Relaxed structures from a DFT study of these cases:
- a 2-atom Al cluster on hydroxylated α-Al2O3(0001), with 15.3 bridging OH per nm²
- a single Al adatom on hydroxylated α-Al2O3(0001), with 15.3 bridging OH per nm²
- a 3-atom Al cluster on hydroxylated α-Al2O3(0001), with 15.3 bridging OH per nm²
- a 4-atom Al cluster on hydroxylated α-Al2O3(0001), with 15.3 bridging OH per nm²
- a 5-atom Al cluster on hydroxylated α-Al2O3(0001), with 15.3 bridging OH per nm²
- a 6-atom Al cluster on hydroxylated α-Al2O3(0001), with 15.3 bridging OH per nm²

They can include metastable forms and reference structures, such as a clean host or a free molecule. Learned potentials proposed many of the starting structures, and made any amorphous part.

A slab (Al54H21O84, net moment 1 μB), relaxed in rev-vdW-DF2 with the first 35 atoms held:
159
Lattice="12.5758 0 0 -6.2879 10.891 0 0 0 26" pbc="T T F"
Al 0.001 0 2
Al 8.085 1.556 2
Al 3.594 3.112 2
Al -0.897 4.668 2
Al 7.187 6.224 2
Al 2.696 7.78 2
Al -1.796 9.336 2
O 11.002 0.59 2.137
O 1.299 1.069 2.137
O 3.871 1.453 2.137
O 6.511 2.146 2.137
O 9.383 2.625 2.137
O -0.621 3.009 2.137
O 2.019 3.702 2.137
O 4.892 4.181 2.137
O 7.464 4.565 2.137
O -2.472 5.258 2.137
O 0.401 5.737 2.137
O 2.972 6.121 2.137
O 5.612 6.814 2.137
O -4.091 7.293 2.137
O -1.519 7.677 2.137
O 1.121 8.369 2.137
O 3.994 8.848 2.137
O 6.565 9.233 2.137
O -3.37 9.925 2.137
O -0.498 10.404 2.137
O 2.074 10.788 2.137
Al 5.39 1.038 3.002
Al 0.899 2.594 3.002
Al 8.984 4.149 3.002
Al 4.492 5.705 3.002
Al 0.001 7.261 3.002
Al -4.49 8.817 3.002
Al 3.594 10.373 3.002
Al 2.694 0.52 3.304
Al 10.783 2.073 3.302
Al 6.286 3.629 3.298
Al 1.798 5.187 3.302
Al -2.693 6.745 3.3
Al 5.389 8.302 3.301
Al 0.9 9.851 3.301
O 4.277 0.063 4.302
O 6.786 0.553 4.297
O 9.599 0.936 4.295
O -0.219 1.628 4.306
O 2.295 2.113 4.296
O 5.107 2.486 4.298
O 7.864 3.178 4.301
O 10.379 3.671 4.303
O 0.614 4.047 4.3
O 3.378 4.731 4.295
O 5.895 5.221 4.3
O 8.695 5.599 4.3
O -1.119 6.292 4.301
O 1.4 6.78 4.295
O 4.213 7.154 4.295
O 6.971 7.851 4.294
O -3.091 8.335 4.304
O -0.282 8.712 4.298
O 2.48 9.399 4.298
O 4.997 9.897 4.297
O -4.771 10.272 4.301
Al 0.004 0.004 5.195
Al 8.085 1.549 5.164
Al 3.589 3.107 5.174
Al -0.895 4.672 5.176
Al 7.183 6.235 5.161
Al 2.699 7.775 5.188
Al -1.791 9.333 5.186
Al 5.377 1.02 5.643
Al 8.983 4.145 5.627
Al 4.487 5.705 5.633
Al 0.011 7.265 5.637
Al -4.487 8.834 5.642
Al 3.6 10.366 5.642
Al 0.893 2.597 5.655
O 8.355 0.106 6.489
O 11.181 0.487 6.505
O 1.108 0.966 6.515
O 3.856 1.662 6.5
O 6.69 2.028 6.505
O 9.185 2.517 6.507
O -0.638 3.249 6.518
O 2.2 3.602 6.507
O 4.709 4.065 6.495
O 7.466 4.762 6.53
O -2.312 5.166 6.511
O 0.215 5.636 6.503
O 2.978 6.336 6.493
O 5.815 6.705 6.495
O 8.299 7.175 6.497
O -1.51 7.905 6.508
O 1.311 8.251 6.508
O 3.825 8.733 6.492
O 6.571 9.454 6.504
O -3.175 9.824 6.513
O -0.671 10.281 6.52
Al 6.272 3.611 7.416
Al -2.694 6.784 7.416
Al 5.408 8.324 7.444
Al 2.674 0.51 7.485
Al 10.774 2.076 7.452
Al 1.803 5.201 7.469
Al 0.924 9.822 7.451
Al 8.066 1.504 7.743
Al 7.182 6.21 7.742
Al 12.536 0.045 7.811
Al 3.564 3.092 7.761
Al -0.897 4.711 7.763
Al 2.749 7.771 7.794
Al -1.799 9.352 7.792
H 5.046 5.482 8.492
O 4.114 0.001 8.642
O 6.902 0.435 8.631
O 9.601 1.116 8.622
H 5.315 1.663 8.577
H 8.582 3.482 8.575
O 10.403 3.653 8.619
O 3.246 4.66 8.596
O 4.307 7.305 8.594
O -2.981 8.231 8.612
H 7.622 8.391 8.617
O -4.79 10.433 8.64
O -0.452 1.593 8.677
O 2.432 2 8.666
O 5.148 2.638 8.655
O 7.689 3.08 8.696
O 0.6 4.245 8.673
H 9.204 4.951 8.671
O 5.965 5.124 8.653
O 8.678 5.787 8.743
O -1.387 6.201 8.666
O 1.649 6.649 8.706
O 6.861 7.756 8.683
O -0.264 8.796 8.689
O 2.287 9.302 8.662
O 5.128 9.78 8.652
H 0.306 2.213 8.765
H 0.834 7.165 8.83
H 3.041 9.926 8.757
H -0.844 6.976 8.891
H 4.086 0.179 9.608
H 7.095 0.354 9.586
H 9.709 1.296 9.576
H 2.718 1.871 9.602
H 10.532 3.488 9.579
H 0.704 4.614 9.565
H 3.189 4.733 9.57
H 4.416 7.406 9.566
H -2.943 7.983 9.561
H -0.119 9.161 9.58
H 5.383 9.553 9.579
H -4.706 10.542 9.603
Al 5.801 5.154 10.761
Al 5.002 2.59 10.935
Al 7.711 3.122 10.884
Al 8.537 5.734 10.887
Al 6.717 7.728 10.96

A slab (Al54H21O84, net moment 1 μB), relaxed in PBEsol with the first 35 atoms held:
159
Lattice="12.5758 0 0 -6.2879 10.891 0 0 0 26" pbc="T T F"
Al 0.001 0 2
Al 8.085 1.556 2
Al 3.594 3.112 2
Al -0.897 4.668 2
Al 7.187 6.224 2
Al 2.696 7.78 2
Al -1.796 9.336 2
O 11.002 0.59 2.137
O 1.299 1.069 2.137
O 3.871 1.453 2.137
O 6.511 2.146 2.137
O 9.383 2.625 2.137
O -0.621 3.009 2.137
O 2.019 3.702 2.137
O 4.892 4.181 2.137
O 7.464 4.565 2.137
O -2.472 5.258 2.137
O 0.401 5.737 2.137
O 2.972 6.121 2.137
O 5.612 6.814 2.137
O -4.091 7.293 2.137
O -1.519 7.677 2.137
O 1.121 8.369 2.137
O 3.994 8.848 2.137
O 6.565 9.233 2.137
O -3.37 9.925 2.137
O -0.498 10.404 2.137
O 2.074 10.788 2.137
Al 5.39 1.038 3.002
Al 0.899 2.594 3.002
Al 8.984 4.149 3.002
Al 4.492 5.705 3.002
Al 0.001 7.261 3.002
Al -4.49 8.817 3.002
Al 3.594 10.373 3.002
Al 2.695 0.515 3.294
Al 10.777 2.071 3.293
Al 6.293 3.63 3.294
Al 1.797 5.188 3.284
Al -2.697 6.746 3.292
Al 5.394 8.299 3.295
Al 0.898 9.858 3.295
O 4.274 0.073 4.295
O 6.787 0.559 4.291
O 9.601 0.931 4.292
O -0.218 1.616 4.291
O 2.295 2.11 4.285
O 5.111 2.492 4.29
O 7.868 3.179 4.293
O 10.378 3.663 4.281
O 0.616 4.041 4.284
O 3.378 4.735 4.292
O 5.891 5.225 4.293
O 8.703 5.599 4.287
O -1.117 6.295 4.275
O 1.401 6.782 4.287
O 4.212 7.157 4.287
O 6.971 7.845 4.293
O -3.093 8.339 4.288
O -0.284 8.715 4.291
O 2.476 9.407 4.292
O 4.989 9.89 4.293
O -4.773 10.265 4.288
Al -0.911 4.666 5.137
Al 8.087 1.555 5.175
Al 3.6 3.102 5.151
Al 7.2 6.226 5.176
Al 2.699 7.791 5.156
Al -1.804 9.341 5.181
Al 6.291 10.878 5.175
Al 5.391 1.034 5.637
Al 0.882 2.563 5.611
Al 8.977 4.146 5.632
Al 4.519 5.71 5.611
Al -0.022 7.287 5.608
Al -4.487 8.816 5.636
Al 3.593 10.379 5.637
O 0.196 5.629 6.431
O 8.361 0.123 6.492
O 11.188 0.477 6.505
O 1.115 0.952 6.485
O 3.864 1.688 6.489
O 6.69 2.041 6.492
O 9.198 2.515 6.49
O -0.624 3.222 6.476
O 2.212 3.587 6.454
O 4.694 4.09 6.508
O 7.46 4.792 6.485
O -2.281 5.151 6.465
O 2.983 6.35 6.465
O 5.801 6.703 6.492
O 8.308 7.183 6.495
O -1.529 7.9 6.479
O 1.307 8.247 6.493
O 3.809 8.734 6.489
O 6.563 9.452 6.489
O -3.185 9.814 6.497
O -0.68 10.293 6.49
Al 1.784 5.196 7.183
Al 2.698 0.519 7.442
Al 6.301 3.64 7.436
Al -2.679 6.739 7.438
Al 5.396 8.288 7.429
Al 0.901 9.865 7.438
Al 10.764 2.059 7.455
Al 3.599 3.133 7.74
Al -0.931 4.643 7.708
Al 12.563 0.004 7.764
Al 8.055 1.581 7.767
Al 7.18 6.246 7.769
Al 2.676 7.808 7.751
Al -1.806 9.346 7.777
O 6.91 0.453 8.637
O 9.582 1.101 8.646
O -0.378 1.566 8.598
O 2.401 2.077 8.598
O 5.109 2.675 8.612
H 0.888 3.234 8.579
O -2.041 3.55 8.621
O 0.711 4.224 8.567
O 6.019 5.126 8.639
O 8.723 5.752 8.606
O -1.207 6.202 8.569
O 1.493 6.59 8.619
H 0.552 6.952 8.614
O 4.187 7.271 8.604
O -0.242 8.861 8.59
O 5.128 9.759 8.648
O -4.759 10.435 8.619
H 4.831 0.614 8.701
O 7.662 3.116 8.659
H 8.423 3.746 8.681
O 3.131 4.73 8.67
H 3.9 5.372 8.695
O 6.761 7.77 8.662
O -2.93 8.205 8.655
H 7.524 8.395 8.693
O 2.272 9.314 8.661
H 3.038 9.933 8.722
O -2.224 10.889 8.654
H 7.257 0.165 9.497
H 9.685 1.452 9.546
H 5.278 2.865 9.545
H 6.382 4.851 9.497
H 4.305 7.516 9.535
H -0.099 8.964 9.546
H 5.513 9.454 9.486
H -4.572 10.671 9.54
H -0.456 1.692 9.574
H 2.531 1.928 9.552
H -1.813 3.483 9.588
H 8.897 5.914 9.553
H -1.352 6.125 9.558
H -2.623 7.984 9.554
Al 1.687 5.167 9.953
Al 0.16 3.381 11.54
Al -1.8 5.057 11.803
Al 0.178 6.681 11.814
Al 2.027 4.961 12.483

A slab (Al54H21O84, net moment 1 μB), relaxed in rev-vdW-DF2 with the first 35 atoms held:
159
Lattice="12.5758 0 0 -6.2879 10.891 0 0 0 26" pbc="T T F"
Al 0.001 0 2
Al 8.085 1.556 2
Al 3.594 3.112 2
Al -0.897 4.668 2
Al 7.187 6.224 2
Al 2.696 7.78 2
Al -1.796 9.336 2
O 11.002 0.59 2.137
O 1.299 1.069 2.137
O 3.871 1.453 2.137
O 6.511 2.146 2.137
O 9.383 2.625 2.137
O -0.621 3.009 2.137
O 2.019 3.702 2.137
O 4.892 4.181 2.137
O 7.464 4.565 2.137
O -2.472 5.258 2.137
O 0.401 5.737 2.137
O 2.972 6.121 2.137
O 5.612 6.814 2.137
O -4.091 7.293 2.137
O -1.519 7.677 2.137
O 1.121 8.369 2.137
O 3.994 8.848 2.137
O 6.565 9.233 2.137
O -3.37 9.925 2.137
O -0.498 10.404 2.137
O 2.074 10.788 2.137
Al 5.39 1.038 3.002
Al 0.899 2.594 3.002
Al 8.984 4.149 3.002
Al 4.492 5.705 3.002
Al 0.001 7.261 3.002
Al -4.49 8.817 3.002
Al 3.594 10.373 3.002
Al 2.695 0.515 3.302
Al 10.777 2.071 3.301
Al 6.293 3.63 3.302
Al 1.797 5.188 3.292
Al -2.697 6.746 3.3
Al 5.394 8.299 3.303
Al 0.898 9.858 3.303
O 4.273 0.071 4.305
O 6.789 0.559 4.301
O 9.6 0.933 4.302
O -0.218 1.616 4.302
O 2.296 2.109 4.294
O 5.11 2.493 4.3
O 7.867 3.177 4.303
O 10.38 3.663 4.291
O 0.615 4.043 4.293
O 3.377 4.733 4.301
O 5.893 5.225 4.303
O 8.702 5.6 4.297
O -1.118 6.294 4.286
O 1.403 6.782 4.296
O 4.212 7.158 4.296
O 6.97 7.844 4.302
O -3.092 8.339 4.298
O -0.285 8.716 4.301
O 2.475 9.405 4.302
O 4.991 9.89 4.303
O -4.774 10.267 4.298
Al 8.086 1.555 5.19
Al 3.599 3.101 5.166
Al -0.911 4.667 5.152
Al 7.2 6.226 5.19
Al 2.7 7.791 5.17
Al -1.805 9.341 5.195
Al 6.291 10.878 5.189
Al 0.882 2.564 5.626
Al 8.976 4.146 5.649
Al 4.52 5.709 5.627
Al -0.021 7.288 5.624
Al 5.391 1.034 5.653
Al -4.487 8.816 5.653
Al 3.593 10.379 5.654
O 8.36 0.121 6.514
O 11.187 0.48 6.524
O 1.115 0.954 6.506
O 3.865 1.685 6.51
O 6.689 2.042 6.513
O 9.199 2.516 6.511
O -0.623 3.222 6.499
O 2.209 3.588 6.473
O 4.696 4.088 6.528
O 7.459 4.79 6.507
O -2.282 5.152 6.486
O 0.198 5.631 6.453
O 2.983 6.347 6.483
O 5.799 6.705 6.511
O 8.309 7.184 6.514
O -1.528 7.897 6.501
O 1.306 8.248 6.513
O 3.811 8.735 6.51
O 6.563 9.45 6.511
O -3.186 9.816 6.516
O -0.679 10.294 6.511
Al 1.786 5.196 7.21
Al 2.698 0.518 7.467
Al 10.764 2.06 7.479
Al 6.301 3.639 7.465
Al -2.681 6.739 7.463
Al 5.397 8.29 7.457
Al 0.901 9.864 7.465
Al -0.929 4.646 7.735
Al 12.564 0.006 7.79
Al 8.056 1.58 7.794
Al 3.599 3.129 7.766
Al 7.179 6.246 7.794
Al 2.679 7.807 7.777
Al -1.805 9.345 7.803
O -0.376 1.568 8.63
O 2.406 2.074 8.631
O 5.109 2.676 8.645
H 0.876 3.243 8.621
O -2.04 3.554 8.649
O 0.707 4.229 8.605
O 8.72 5.755 8.638
O -1.214 6.2 8.602
O 4.189 7.279 8.635
O -0.244 8.861 8.622
O -4.759 10.438 8.649
O 6.909 0.455 8.668
H 4.83 0.61 8.744
O 9.583 1.102 8.676
O 7.664 3.113 8.689
H 8.421 3.74 8.728
O 3.135 4.724 8.693
O 6.014 5.13 8.667
H 3.909 5.353 8.727
O 1.499 6.593 8.65
H 0.567 6.963 8.655
O 6.764 7.768 8.692
O -2.935 8.209 8.681
H 7.523 8.392 8.737
O 2.272 9.31 8.69
O 5.125 9.767 8.676
O -2.222 10.886 8.684
H 3.035 9.927 8.766
H 7.224 0.191 9.547
H 6.337 4.882 9.548
H 5.471 9.488 9.54
H 9.678 1.428 9.586
H -0.471 1.656 9.605
H 2.537 1.923 9.585
H 5.271 2.848 9.583
H -1.829 3.482 9.615
H 8.873 5.92 9.586
H -1.366 6.126 9.587
H 4.305 7.505 9.572
H -2.654 8.009 9.593
H -0.108 8.976 9.579
H -4.576 10.659 9.575
Al 1.699 5.171 10.003
Al 0.213 3.355 11.645
Al -1.763 5.045 11.911
Al 0.21 6.71 11.892
Al 2.103 4.98 12.528

A slab (Al55H21O84), relaxed in r2SCAN+rVV10 with the first 35 atoms held:
160
Lattice="12.5758 0 0 -6.2879 10.891 0 0 0 26" pbc="T T F"
Al 0.001 0 2
Al 8.085 1.556 2
Al 3.594 3.112 2
Al -0.897 4.668 2
Al 7.187 6.224 2
Al 2.696 7.78 2
Al -1.796 9.336 2
O 11.002 0.59 2.137
O 1.299 1.069 2.137
O 3.871 1.453 2.137
O 6.511 2.146 2.137
O 9.383 2.625 2.137
O -0.621 3.009 2.137
O 2.019 3.702 2.137
O 4.892 4.181 2.137
O 7.464 4.565 2.137
O -2.472 5.258 2.137
O 0.401 5.737 2.137
O 2.972 6.121 2.137
O 5.612 6.814 2.137
O -4.091 7.293 2.137
O -1.519 7.677 2.137
O 1.121 8.369 2.137
O 3.994 8.848 2.137
O 6.565 9.233 2.137
O -3.37 9.925 2.137
O -0.498 10.404 2.137
O 2.074 10.788 2.137
Al 5.39 1.038 3.002
Al 0.899 2.594 3.002
Al 8.984 4.149 3.002
Al 4.492 5.705 3.002
Al 0.001 7.261 3.002
Al -4.49 8.817 3.002
Al 3.594 10.373 3.002
Al 2.696 0.518 3.279
Al 10.778 2.075 3.28
Al 6.291 3.631 3.28
Al 1.797 5.189 3.281
Al -2.695 6.742 3.28
Al 5.39 8.297 3.284
Al 0.901 9.854 3.281
O 4.277 0.063 4.28
O 6.788 0.555 4.278
O 9.601 0.93 4.282
O -0.218 1.622 4.277
O 2.296 2.116 4.283
O 5.105 2.488 4.279
O 7.868 3.176 4.276
O 10.384 3.67 4.276
O 0.613 4.042 4.284
O 3.378 4.732 4.277
O 5.889 5.223 4.279
O 8.697 5.601 4.277
O -1.115 6.291 4.275
O 1.401 6.781 4.279
O 4.207 7.154 4.282
O 6.972 7.845 4.279
O -3.092 8.342 4.281
O -0.281 8.714 4.28
O 2.482 9.399 4.28
O 4.992 9.897 4.282
O -4.769 10.269 4.283
Al 0 0 5.141
Al 3.597 3.115 5.143
Al -1.791 9.334 5.145
Al 8.086 1.553 5.154
Al -0.906 4.672 5.151
Al 7.187 6.222 5.157
Al 2.697 7.779 5.159
Al 5.398 1.033 5.608
Al 0.894 2.605 5.609
Al 8.976 4.151 5.611
Al 4.493 5.704 5.612
Al 0.002 7.262 5.611
Al -4.49 8.812 5.618
Al 3.591 10.369 5.623
O 9.191 2.515 6.448
O 8.36 0.115 6.464
O 11.194 0.487 6.493
O 1.09 0.964 6.454
O 3.866 1.65 6.456
O 6.7 2.03 6.456
O -0.622 3.213 6.479
O 2.217 3.609 6.471
O 4.7 4.069 6.477
O 7.461 4.787 6.462
O -2.287 5.143 6.457
O 0.205 5.624 6.45
O 2.972 6.322 6.476
O 5.8 6.696 6.463
O 8.305 7.185 6.467
O -1.524 7.895 6.455
O 1.313 8.254 6.461
O 3.815 8.734 6.468
O 6.556 9.449 6.451
O -3.17 9.825 6.482
O -0.687 10.3 6.486
Al 2.66 0.523 7.358
Al 10.744 2.083 7.38
Al 6.305 3.619 7.4
Al 1.77 5.197 7.38
Al -2.695 6.73 7.403
Al 5.394 8.282 7.409
Al 0.919 9.845 7.413
Al 8.069 1.567 7.732
Al 3.596 3.093 7.704
Al -0.92 4.681 7.729
Al 7.167 6.234 7.733
Al 2.683 7.796 7.739
Al -1.791 9.317 7.707
Al 6.277 10.866 7.706
O 2.426 1.993 8.506
O 5.132 2.622 8.528
O -4.738 10.42 8.515
O 6.931 0.445 8.598
H 4.905 0.623 8.589
O 9.623 1.11 8.558
H 0.448 2.139 8.589
O 7.667 3.093 8.611
O -2.048 3.546 8.567
O 0.64 4.223 8.553
O 6.021 5.105 8.591
H 4.011 5.255 8.582
O 8.707 5.768 8.573
O -1.323 6.201 8.615
O 1.547 6.656 8.575
O 4.225 7.315 8.556
O 6.766 7.756 8.619
O -2.937 8.237 8.604
O -0.262 8.863 8.56
O 2.276 9.313 8.625
O 5.153 9.784 8.617
O -0.318 1.533 8.724
H 8.412 3.714 8.654
O 3.259 4.631 8.724
H -0.577 6.822 8.66
H 7.52 8.366 8.669
H 3.024 9.93 8.692
O -2.132 10.882 8.729
H 7.201 0.224 9.495
H 9.774 1.294 9.505
H 2.464 1.87 9.48
H 5.284 2.717 9.478
H -1.928 3.358 9.512
H 0.716 4.447 9.493
H 6.293 4.854 9.479
H 8.87 5.98 9.493
H 1.742 6.494 9.513
H 4.367 7.4 9.502
H -2.628 7.997 9.484
H -0.121 9.04 9.496
H 5.46 9.506 9.486
H -4.629 10.555 9.473
Al -0.622 1.532 10.719
Al -2.219 10.763 10.695
Al 3.149 4.758 10.761
Al 1.769 0.56 11.745
Al 3.771 2.264 11.698
Al 1.347 3.053 11.719

A slab (Al55H21O84, net moment 2 μB), relaxed in r2SCAN+rVV10 with the first 35 atoms held:
160
Lattice="12.5758 0 0 -6.2879 10.891 0 0 0 26" pbc="T T F"
Al 0.001 0 2
Al 8.085 1.556 2
Al 3.594 3.112 2
Al -0.897 4.668 2
Al 7.187 6.224 2
Al 2.696 7.78 2
Al -1.796 9.336 2
O 11.002 0.59 2.137
O 1.299 1.069 2.137
O 3.871 1.453 2.137
O 6.511 2.146 2.137
O 9.383 2.625 2.137
O -0.621 3.009 2.137
O 2.019 3.702 2.137
O 4.892 4.181 2.137
O 7.464 4.565 2.137
O -2.472 5.258 2.137
O 0.401 5.737 2.137
O 2.972 6.121 2.137
O 5.612 6.814 2.137
O -4.091 7.293 2.137
O -1.519 7.677 2.137
O 1.121 8.369 2.137
O 3.994 8.848 2.137
O 6.565 9.233 2.137
O -3.37 9.925 2.137
O -0.498 10.404 2.137
O 2.074 10.788 2.137
Al 5.39 1.038 3.002
Al 0.899 2.594 3.002
Al 8.984 4.149 3.002
Al 4.492 5.705 3.002
Al 0.001 7.261 3.002
Al -4.49 8.817 3.002
Al 3.594 10.373 3.002
Al 2.693 0.516 3.28
Al 10.783 2.074 3.28
Al 6.289 3.631 3.271
Al 1.795 5.189 3.279
Al -2.691 6.744 3.281
Al 5.389 8.302 3.281
Al 0.898 9.85 3.28
O 4.274 0.061 4.281
O 6.786 0.556 4.272
O 9.601 0.936 4.278
O -0.216 1.622 4.282
O 2.295 2.111 4.273
O 5.104 2.488 4.274
O 7.871 3.177 4.28
O 10.383 3.671 4.283
O 0.616 4.043 4.278
O 3.376 4.737 4.27
O 5.893 5.228 4.279
O 8.701 5.6 4.276
O -1.112 6.288 4.282
O 1.399 6.784 4.278
O 4.206 7.157 4.282
O 6.968 7.848 4.282
O -3.094 8.336 4.282
O -0.284 8.709 4.277
O 2.479 9.404 4.282
O 4.992 9.896 4.281
O -4.774 10.266 4.281
Al 8.091 1.545 5.135
Al 3.581 3.11 5.127
Al 7.191 6.235 5.144
Al 0.002 0 5.162
Al -0.886 4.671 5.16
Al 2.686 7.785 5.163
Al -1.794 9.324 5.16
Al 5.375 1.008 5.597
Al 0.891 2.592 5.62
Al 9.01 4.152 5.598
Al 4.471 5.73 5.598
Al 0.003 7.261 5.622
Al -4.491 8.823 5.623
Al 3.596 10.37 5.622
O 6.698 2.033 6.43
O 4.69 4.075 6.426
O 7.473 4.793 6.444
O 8.357 0.127 6.459
O 11.182 0.484 6.474
O 1.113 0.961 6.468
O 3.872 1.672 6.461
O 9.185 2.53 6.483
O -0.625 3.236 6.469
O 2.209 3.596 6.452
O -2.285 5.15 6.468
O 0.221 5.628 6.473
O 2.965 6.342 6.465
O 5.797 6.687 6.479
O 8.298 7.179 6.47
O -1.52 7.896 6.471
O 1.307 8.258 6.472
O 3.814 8.737 6.468
O 6.565 9.457 6.472
O -3.185 9.815 6.479
O -0.684 10.286 6.459
Al 6.282 3.637 7.163
Al 2.681 0.506 7.425
Al 10.789 2.081 7.421
Al 1.805 5.185 7.412
Al -2.689 6.738 7.409
Al 5.395 8.307 7.411
Al 0.898 9.851 7.42
Al 12.551 0.025 7.739
Al 8.088 1.562 7.705
Al 3.564 3.092 7.688
Al -0.912 4.69 7.735
Al 7.174 6.246 7.727
Al 2.69 7.792 7.74
Al -1.807 9.346 7.735
O 6.912 0.5 8.549
O 3.257 4.638 8.549
O 4.109 0.01 8.565
O 9.595 1.135 8.583
O -0.426 1.55 8.627
H 5.328 1.707 8.596
O 2.46 1.999 8.588
O 5.194 2.684 8.57
O 7.617 3.158 8.614
O 10.51 3.574 8.6
O 0.625 4.217 8.586
O 6.016 5.027 8.609
H 5.108 5.407 8.64
O 8.685 5.738 8.57
O -1.326 6.206 8.628
O 1.564 6.657 8.611
O 4.243 7.315 8.571
O 6.757 7.745 8.629
O -2.949 8.213 8.61
O -0.275 8.897 8.596
O 2.268 9.318 8.617
O 5.129 9.786 8.606
O -4.788 10.452 8.61
H 0.325 2.165 8.674
H 8.39 3.765 8.657
H -0.585 6.833 8.675
H 7.511 8.355 8.705
H 3.011 9.938 8.688
H 3.993 0.091 9.529
H 7.026 0.372 9.507
H 9.719 1.284 9.521
H 2.675 1.874 9.536
H -1.775 3.329 9.482
H 0.739 4.418 9.517
H 3.139 4.571 9.518
H 8.808 5.935 9.502
H 1.831 6.485 9.518
H 4.385 7.505 9.5
H -2.617 7.95 9.473
H -0.11 9.163 9.505
H 5.45 9.543 9.477
H -4.672 10.759 9.515
Al 6.215 3.582 9.929
Al 6.347 1.388 11.85
Al 4.068 4.027 11.817
Al 3.71 1.4 11.888
Al 6.617 3.931 12.394
Al 4.88 2.432 13.914

A slab (Al55H21O84), relaxed in r2SCAN+rVV10 with the first 35 atoms held:
160
Lattice="12.5758 0 0 -6.2879 10.891 0 0 0 26" pbc="T T F"
Al 0.001 0 2
Al 8.085 1.556 2
Al 3.594 3.112 2
Al -0.897 4.668 2
Al 7.187 6.224 2
Al 2.696 7.78 2
Al -1.796 9.336 2
O 11.002 0.59 2.137
O 1.299 1.069 2.137
O 3.871 1.453 2.137
O 6.511 2.146 2.137
O 9.383 2.625 2.137
O -0.621 3.009 2.137
O 2.019 3.702 2.137
O 4.892 4.181 2.137
O 7.464 4.565 2.137
O -2.472 5.258 2.137
O 0.401 5.737 2.137
O 2.972 6.121 2.137
O 5.612 6.814 2.137
O -4.091 7.293 2.137
O -1.519 7.677 2.137
O 1.121 8.369 2.137
O 3.994 8.848 2.137
O 6.565 9.233 2.137
O -3.37 9.925 2.137
O -0.498 10.404 2.137
O 2.074 10.788 2.137
Al 5.39 1.038 3.002
Al 0.899 2.594 3.002
Al 8.984 4.149 3.002
Al 4.492 5.705 3.002
Al 0.001 7.261 3.002
Al -4.49 8.817 3.002
Al 3.594 10.373 3.002
Al 2.696 0.518 3.28
Al 10.779 2.075 3.281
Al 6.291 3.632 3.28
Al 1.797 5.189 3.281
Al -2.695 6.742 3.281
Al 5.39 8.297 3.284
Al 0.901 9.854 3.281
O 4.278 0.063 4.28
O 6.788 0.555 4.277
O 9.601 0.93 4.281
O -0.217 1.622 4.277
O 2.296 2.117 4.283
O 5.106 2.488 4.279
O 7.869 3.176 4.275
O 10.384 3.67 4.276
O 0.613 4.043 4.284
O 3.378 4.732 4.277
O 5.889 5.224 4.28
O 8.698 5.601 4.276
O -1.115 6.292 4.275
O 1.401 6.781 4.279
O 4.206 7.153 4.282
O 6.972 7.844 4.28
O -3.093 8.342 4.281
O -0.282 8.714 4.28
O 2.482 9.399 4.279
O 4.992 9.896 4.281
O -4.77 10.269 4.282
Al 0 0 5.143
Al 3.597 3.114 5.142
Al -1.792 9.334 5.146
Al 8.087 1.553 5.154
Al -0.906 4.672 5.152
Al 7.188 6.222 5.158
Al 2.696 7.78 5.159
Al 5.398 1.032 5.607
Al 0.894 2.604 5.609
Al 8.977 4.15 5.61
Al 4.494 5.704 5.612
Al 0 7.264 5.61
Al -4.49 8.812 5.617
Al 3.592 10.369 5.622
O 9.192 2.514 6.448
O 0.204 5.626 6.449
O 8.36 0.114 6.463
O 11.195 0.485 6.49
O 1.091 0.965 6.455
O 3.866 1.652 6.455
O 6.701 2.028 6.454
O -0.621 3.214 6.48
O 2.218 3.611 6.472
O 4.699 4.07 6.477
O 7.461 4.786 6.462
O -2.287 5.141 6.458
O 2.973 6.321 6.477
O 5.8 6.695 6.465
O 8.304 7.185 6.467
O -1.524 7.896 6.456
O 1.313 8.253 6.461
O 3.814 8.733 6.468
O 6.559 9.45 6.453
O -3.171 9.826 6.482
O -0.688 10.3 6.487
Al 2.661 0.522 7.361
Al 10.746 2.081 7.381
Al 6.307 3.618 7.397
Al 1.763 5.199 7.371
Al -2.694 6.73 7.403
Al 5.396 8.283 7.408
Al 0.919 9.844 7.413
Al 8.07 1.566 7.733
Al 3.598 3.092 7.702
Al -0.921 4.678 7.732
Al 7.168 6.234 7.734
Al 2.686 7.794 7.738
Al -1.791 9.318 7.708
Al 6.276 10.87 7.707
O 2.427 1.994 8.506
O 5.136 2.617 8.523
O -4.74 10.424 8.522
O 6.934 0.442 8.6
H 4.897 0.63 8.591
O 9.624 1.108 8.555
H 0.445 2.136 8.592
O 7.667 3.093 8.609
O 10.526 3.544 8.567
O 0.643 4.225 8.551
O 6.022 5.102 8.592
H 4.027 5.248 8.587
O 8.708 5.768 8.572
O -1.324 6.2 8.614
O 1.55 6.653 8.573
O 4.227 7.313 8.557
O 6.766 7.756 8.619
O -2.938 8.237 8.601
O -0.261 8.862 8.558
O 2.277 9.311 8.625
O 5.151 9.782 8.612
O -0.323 1.532 8.72
H 8.414 3.712 8.651
O 3.273 4.628 8.737
H -0.579 6.822 8.659
H 7.52 8.367 8.67
H 3.024 9.929 8.69
O -2.135 10.883 8.727
H 7.212 0.22 9.493
H 9.784 1.278 9.504
H 2.47 1.871 9.481
H 5.286 2.715 9.473
H 10.635 3.346 9.511
H 0.724 4.444 9.493
H 6.303 4.842 9.475
H 8.873 5.98 9.492
H 1.736 6.489 9.511
H 4.37 7.416 9.501
H -2.639 8.012 9.489
H -0.123 9.031 9.495
H 5.454 9.511 9.485
H -4.64 10.582 9.477
Al -0.659 1.513 10.743
Al 3.172 4.714 10.735
Al -2.227 10.744 10.7
Al 3.809 2.259 11.668
Al 1.38 3.073 11.712
Al 1.785 0.592 11.774
